Relaxed surfaces of HfNb2O7 (C2/c)

Miller indices refer to the conventional cell with roughly a = 17.7 Å, b = 4.9 Å, c = 5.6 Å, beta = 90.5°. A slab's termination, or an adsorbate's site, needn't be the most stable one. Unless it was free, the lattice is the bulk crystal's, which may come from another functional.

A (10-1) slab (8 Hf, 16 Nb and 56 O atoms), relaxed in r2SCAN:
80
Lattice="4.9155 0 0 0 18.3988 0 0 0 26.0071" pbc="T T F"
O 4.887 0.934 7.326
O 2.486 10.133 7.326
O 2.712 4.87 8.129
O 4.661 14.069 8.129
O 2.453 1.754 8.487
O 3.943 7.902 8.481
O 0.005 10.954 8.487
O 3.43 17.102 8.481
Nb 3.978 0.625 8.732
Nb 3.396 9.824 8.732
Hf 1.502 3.37 9.033
Hf 0.956 12.57 9.033
Nb 3.715 6.118 9.065
Nb 3.658 15.317 9.065
O 0.381 5.2 9.545
O 2.076 14.4 9.545
O 4.737 2.432 9.738
O 2.636 11.631 9.738
O 2.027 9.066 10.114
O 0.431 18.266 10.114
O 2.768 6.268 10.579
O 4.605 15.468 10.579
O 2.235 3.646 10.815
O 0.223 12.846 10.815
O 2.88 0.761 11.145
O 4.494 9.96 11.145
Hf 3.862 2.503 11.611
Hf 3.511 11.703 11.611
Nb 1.272 5.43 11.673
O 0.472 7.161 11.662
Nb 1.119 8.992 11.668
Nb 1.186 14.629 11.673
O 1.985 16.361 11.662
Nb 1.338 18.192 11.668
O 4.72 4.312 12.212
O 2.654 13.511 12.212
O 0.524 1.499 12.492
O 1.934 10.698 12.492
O 2.659 8.172 12.853
O 4.714 17.372 12.853
O 2.256 5.285 13.154
O 0.202 14.484 13.154
O 2.981 2.759 13.515
O 4.392 11.958 13.515
O 0.196 9.146 13.795
O 2.262 18.345 13.795
Nb 3.796 4.465 14.339
O 4.443 6.296 14.345
Nb 3.644 8.028 14.334
Nb 3.577 13.664 14.339
O 2.93 15.496 14.345
Nb 3.729 17.227 14.334
Hf 1.404 1.755 14.396
Hf 1.053 10.954 14.396
O 0.422 3.497 14.862
O 2.036 12.697 14.862
O 4.693 0.612 15.192
O 2.68 9.811 15.192
O 2.147 7.189 15.428
O 0.311 16.388 15.428
O 2.888 4.391 15.893
O 4.485 13.59 15.893
O 2.279 1.826 16.269
O 0.178 11.025 16.269
O 4.534 8.257 16.462
O 2.839 17.457 16.462
Nb 1.2 7.339 16.942
Nb 1.258 16.539 16.942
Hf 3.959 0.888 16.974
Hf 3.414 10.087 16.974
Nb 1.52 3.633 17.275
Nb 0.938 12.832 17.275
O 4.911 2.504 17.521
O 0.972 5.555 17.526
O 2.463 11.703 17.521
O 1.486 14.754 17.526
O 2.203 8.588 17.878
O 0.254 17.787 17.878
O 2.429 3.324 18.681
O 0.029 12.523 18.681

A (111) slab (6 Hf, 12 Nb and 42 O atoms), relaxed in r2SCAN:
60
Lattice="7.508 0 0 1.4824 9.0206 0 0 0 26.7235" pbc="T T F"
O 2.159 5.999 7.068
O 3.09 3.582 8.246
Nb 2.555 5.365 8.588
O 4.641 5.703 8.724
O 4.733 0.807 8.831
O 8.191 4.532 9.191
O 7.093 7.11 9.225
O 5.944 3.32 9.325
Nb 6.298 5.415 9.393
Hf 4.015 2.506 9.635
O 2.051 1.501 9.762
O 2.469 7.06 9.775
Hf 7.777 2.582 9.868
O 7.21 0.578 9.98
Nb 6.886 8.775 10.226
Nb 3.133 8.644 10.422
O 4.873 8.194 10.473
O 3.378 3.99 10.995
O 6.192 5.379 11.247
O 4.719 1.391 11.324
O 7.543 2.824 11.779
O 7.334 7.995 11.992
O 2.842 8.979 12.307
O 1.226 4.996 12.581
O 3.854 6.28 12.743
Nb 2.979 4.493 12.786
Nb 6.775 4.627 12.883
O 2.6 2.457 13.044
O 5.172 3.64 13.124
Hf 0.74 1.674 13.362
Hf 4.494 1.674 13.362
O 5.298 8.728 13.599
O 6.388 0.891 13.68
Nb 3.695 7.741 13.841
Nb 7.491 7.875 13.938
O 6.616 6.089 13.981
O 1.736 7.372 14.143
O 7.628 3.39 14.416
O 3.136 4.373 14.731
O 1.445 0.524 14.945
O 4.269 1.957 15.4
O 4.278 6.989 15.477
O 7.092 8.378 15.728
Nb 7.337 3.724 16.301
O 5.597 4.174 16.251
Nb 3.584 3.593 16.497
O 1.777 2.77 16.743
Hf 1.21 0.766 16.855
O 8.001 5.308 16.948
O 6.936 1.847 16.961
Hf 4.972 0.842 17.088
Nb 4.172 6.953 17.331
O 3.044 0.028 17.399
O 3.377 5.258 17.499
O 2.279 7.837 17.533
O 4.254 2.541 17.893
O 5.829 6.665 18
Nb 7.915 7.003 18.136
O 7.38 8.786 18.478
O 8.311 6.369 19.655

A (010) slab (10 Hf, 20 Nb and 70 O atoms), relaxed in r2SCAN:
100
Lattice="5.6753 0 0 -0.3352 17.6068 0 0 0 26.8042" pbc="T T F"
O 4.733 6.937 7.437
O 3.445 10.67 7.437
O 3.379 2.838 7.454
O 1.464 5.528 7.506
O 1.038 12.079 7.506
O 4.799 14.769 7.454
O 4.256 0 7.767
O 1.251 8.803 8.216
Nb 0.548 6.992 8.285
Nb 1.955 10.615 8.285
Nb 4.395 1.747 8.578
Hf 2.783 4.483 8.576
Hf 5.394 13.124 8.576
Nb 3.783 15.86 8.578
O 0.492 1.551 9.302
O 2.01 16.056 9.302
O 4.54 3.764 9.436
O 3.638 13.843 9.436
O 2.883 6.291 9.557
O 5.294 11.316 9.557
O 3.244 1.336 9.952
O 1.669 3.758 10.044
O 0.833 13.849 10.044
O 4.934 16.271 9.952
O -0.063 6.379 10.058
O 2.565 11.227 10.058
O 4.089 8.803 10.245
Nb 1.626 1.782 10.9
Nb 0.876 15.825 10.9
Hf -0.065 4.544 10.956
Nb 3.665 7.109 11.014
Nb 4.512 10.498 11.014
Hf 2.568 13.063 10.956
O 1.419 0 11.54
O -0.026 2.567 11.813
O 2.529 15.04 11.813
O 3.902 5.223 11.87
O 4.276 12.384 11.87
O 2.195 7.506 12.032
O 0.307 10.101 12.032
O 2.722 2.573 12.339
O -0.22 15.034 12.339
O 5.079 7.503 12.521
O 3.099 10.103 12.521
O 4.256 0 12.551
O 1.034 5.211 12.626
O 1.468 12.396 12.626
Nb 4.638 1.705 13.346
Nb 3.54 15.901 13.346
Hf 2.754 4.402 13.402
Hf -0.251 13.205 13.402
Nb 0.87 7.098 13.459
Nb 1.632 10.509 13.459
O 4.473 3.592 14.178
O 3.704 14.015 14.178
O 0.429 1.3 14.283
O 1.251 8.803 14.253
O 2.074 16.307 14.283
O 2.785 6.231 14.465
O 5.392 11.376 14.465
O 3.312 1.297 14.773
O 4.865 16.31 14.773
O 1.606 3.58 14.934
O 0.897 14.027 14.934
O 5.534 6.236 14.991
O 2.644 11.371 14.991
O 4.089 8.803 15.264
Nb 1.842 1.695 15.791
Hf 5.573 4.26 15.848
Hf 2.605 13.347 15.848
Nb 0.66 15.912 15.791
Nb 3.881 7.022 15.904
Nb 4.296 10.585 15.904
O 1.419 0 16.559
O 5.57 2.424 16.747
O 2.608 15.183 16.747
O 3.839 5.045 16.76
O 4.339 12.561 16.76
O 2.264 7.468 16.852
O 0.239 10.139 16.852
O 2.624 2.512 17.247
O -0.122 15.095 17.247
O 0.968 5.04 17.368
O 1.535 12.567 17.368
O 5.016 7.253 17.502
O 3.162 10.354 17.502
Hf 2.724 4.321 18.228
Nb 1.113 7.057 18.226
Nb 1.389 10.55 18.226
Hf -0.222 13.286 18.228
Nb 4.96 1.812 18.519
Nb 3.218 15.795 18.519
O 4.256 0 18.588
O 1.251 8.803 19.037
O 4.044 3.276 19.299
O 4.134 14.331 19.299
O 0.774 1.867 19.367
O 2.129 5.965 19.35
O 0.374 11.641 19.35
O 1.728 15.74 19.367

A (31-1) slab (8 Hf, 16 Nb and 56 O atoms), relaxed in r2SCAN:
80
Lattice="7.508 0 0 2.5541 10.361 0 0 0 27.5643" pbc="T T F"
O 1.863 0.831 7.541
O 7.064 2.579 7.787
O 5.34 7.24 7.932
O 5.28 0.554 8.055
Nb 7.531 0.812 8.264
O 4.587 4.23 8.322
O 2.538 9.174 8.411
Nb 3.513 0.678 8.561
O 2.292 6.142 8.677
Hf 6.364 4.008 9.057
Hf 2.86 4.347 9.287
O 7.729 7.925 9.315
O 3.405 2.211 9.602
Nb 5.734 7.597 9.554
Nb 2.006 7.789 9.56
O 5.645 9.599 9.592
O 0.929 3.737 9.87
O 0.403 1.13 9.965
O 6.422 5.771 10.198
O 4.01 7.316 10.52
O 5.961 2.921 10.654
O 3.638 4.492 11.06
O 9.569 9.093 11.195
O 9.076 6.477 11.365
Nb 8.087 2.609 11.522
Nb 4.294 2.506 11.663
O 4.494 0.641 11.779
O 6.552 8.036 11.859
O 2.313 2.346 11.98
Hf 7.225 6.117 12.122
Hf 3.415 6.27 12.215
O 4.483 9.897 12.475
O 7.284 1.237 12.598
O 7.785 4.149 12.599
Nb 2.451 9.703 12.833
Nb 6.209 9.605 12.88
O 5.291 5.75 13.007
O 4.821 3.144 13.238
O 3.203 7.864 13.501
O 2.818 5.002 13.809
O 8.316 9.278 13.755
O 7.931 6.415 14.063
O 3.759 0.774 14.327
O 5.843 8.53 14.557
Nb 1.175 4.577 14.732
Nb 4.925 4.675 14.684
O 1.296 2.682 14.966
O 3.349 10.13 14.965
O 6.651 4.382 15.09
Hf 7.719 8.01 15.349
Hf 3.909 8.163 15.442
O 6.267 1.573 15.584
O 4.582 6.244 15.705
O 4.086 3.278 15.786
Nb 4.286 1.412 15.902
Nb 0.493 1.31 16.042
O 2.058 7.802 16.199
O 1.565 5.186 16.37
O 7.496 9.787 16.504
O 2.619 0.997 16.911
O 7.124 6.964 17.044
O 4.712 8.509 17.366
O 8.177 2.788 17.6
O 0.143 0.182 17.695
O 5.175 1.707 17.963
O 5.489 4.68 17.972
Nb 1.62 6.49 18.004
Nb 5.4 6.682 18.01
O 3.405 6.355 18.25
Hf 8.273 9.932 18.278
Hf 4.77 10.271 18.507
O 8.842 8.138 18.888
Nb 5.066 3.241 19.003
O 8.596 5.106 19.153
O 6.547 10.05 19.243
Nb 1.049 3.107 19.301
O 3.3 3.365 19.509
O 5.794 7.04 19.633
O 1.516 1.34 19.777
O 6.717 3.088 20.024
